Relaxed structures: Pnma SrCO3(001) on Cmc21 Ge2ON2(100)

1 cell of SrCO3(001) on 1 of Ge2ON2(100), with [010] along [001]; the film is strained by +0.0% and −2.8% in the plane and +1.3% along its normal. The learned potential PET-MAD placed the film on the substrate, for up to three pairs of terminations. DFT then relaxed up to 6 Å on each side of the interface, with the rest of the substrate held and the rest of the film rigid, and the same atoms of each slab alone.

The interface (10 C, 16 Ge, 16 N, 38 O and 10 Sr atoms), relaxed in r2SCAN+rVV10:
90
Lattice="5.1091 0 0 0 5.7468 0 0 0 56" pbc="T T F"
O 0.435 4.367 7.51
Ge 0.078 4.793 9.05
N 0.788 0.758 9.595
N 3.388 5.006 9.598
Ge 2.536 0.788 9.655
N 3.384 2.188 10.306
N 0.767 3.687 10.441
Ge 0.056 2.041 10.683
Ge 2.555 3.785 10.68
O 0.404 1.449 12.302
O 3.014 4.27 12.306
Ge 0.016 1.98 13.932
Ge 2.571 3.767 13.932
N 3.332 2.127 14.22
N 0.777 3.62 14.22
N 0.777 0.747 15.052
N 3.332 5 15.052
Ge 2.571 0.894 15.34
Ge 0.016 4.853 15.34
O 3.016 1.419 16.961
O 0.462 4.328 16.961
Ge 2.571 0.894 18.582
Ge 0.016 4.853 18.582
N 0.777 0.747 18.87
N 3.332 5 18.87
N 3.332 2.127 19.703
N 0.777 3.62 19.703
Ge 0.016 1.98 19.991
Ge 2.571 3.767 19.991
O 0.487 1.474 21.609
O 2.973 4.285 21.622
Ge 0.008 1.906 23.246
Ge 2.604 3.685 23.236
N 3.327 2.034 23.46
N 0.822 3.517 23.628
N 0.825 0.668 24.317
N 3.341 4.952 24.333
Ge 5.106 4.852 24.502
Ge 2.614 0.894 24.785
O 3.038 1.355 26.319
O 0.43 0.316 28.669
Sr 2.985 1.167 28.718
O 1.544 3.064 29.466
O 4.418 3.066 29.465
C 0.429 0.203 29.931
C 0.426 3.074 30.08
O 1.54 0.184 30.604
O 4.427 0.183 30.603
O 0.425 3.126 31.378
Sr 2.98 4.017 31.45
Sr 0.423 1.05 32.844
O 2.977 1.94 32.935
O 1.857 4.841 33.689
O 4.093 4.846 33.689
C 2.976 1.984 34.221
C 2.975 4.857 34.338
O 1.857 1.971 34.87
O 4.094 1.974 34.87
O 2.975 4.818 35.628
Sr 0.42 3.928 35.698
Sr 2.977 1.124 37.119
O 0.42 0.234 37.189
O 1.54 3.075 37.945
O 4.412 3.08 37.944
C 0.421 0.19 38.479
C 0.421 3.064 38.594
O 1.539 0.201 39.128
O 4.411 0.203 39.128
O 0.42 3.104 39.885
Sr 2.977 3.994 39.955
Sr 0.42 1.051 41.376
O 2.976 1.941 41.444
O 1.857 4.841 42.204
O 4.093 4.846 42.203
C 2.976 1.984 42.735
C 2.975 4.857 42.852
O 1.857 1.971 43.384
O 4.094 1.974 43.384
O 2.975 4.803 44.136
Sr 0.421 3.932 44.212
Sr 2.977 1.117 45.613
O 0.42 0.25 45.703
O 1.532 3.05 46.49
O 4.422 3.052 46.488
C 0.421 0.196 47
C 0.422 3.089 47.158
O 1.546 0.183 47.616
O 4.407 0.187 47.62
Sr 2.979 4.06 48.227
O 0.42 3.243 48.42

The strained slab of Pnma SrCO3(001) alone (10 C, 30 O and 10 Sr atoms), relaxed in r2SCAN+rVV10:
50
Lattice="5.1091 0 0 0 5.7468 0 0 0 33.6" pbc="T T F"
O 0.395 0.299 6.925
Sr 2.95 1.125 7.103
O 1.52 2.997 7.728
O 4.38 2.998 7.727
C 0.395 0.158 8.189
C 0.395 3.012 8.344
O 1.507 0.124 8.857
O 4.392 0.125 8.858
O 0.395 3.069 9.643
Sr 2.95 3.931 9.721
Sr 0.396 1.001 11.119
O 2.95 1.873 11.2
O 1.831 4.785 11.953
O 4.067 4.79 11.953
C 2.95 1.928 12.484
C 2.949 4.801 12.602
O 1.832 1.914 13.134
O 4.069 1.917 13.133
O 2.95 4.761 13.892
Sr 0.394 3.872 13.961
Sr 2.951 1.068 15.382
O 0.395 0.178 15.452
O 1.514 3.019 16.209
O 4.387 3.024 16.208
C 0.395 0.134 16.743
C 0.396 3.007 16.858
O 1.513 0.145 17.392
O 4.385 0.147 17.392
O 0.395 3.048 18.149
Sr 2.951 3.937 18.219
Sr 0.395 0.995 19.64
O 2.95 1.884 19.708
O 1.831 4.785 20.468
O 4.067 4.79 20.467
C 2.95 1.928 20.999
C 2.949 4.801 21.116
O 1.832 1.914 21.648
O 4.069 1.917 21.648
O 2.949 4.747 22.4
Sr 0.395 3.876 22.476
Sr 2.951 1.061 23.877
O 0.394 0.193 23.966
O 1.506 2.994 24.754
O 4.396 2.996 24.751
C 0.395 0.139 25.264
C 0.396 3.033 25.422
O 1.52 0.127 25.88
O 4.381 0.131 25.884
Sr 2.953 4.004 26.491
O 0.394 3.186 26.684
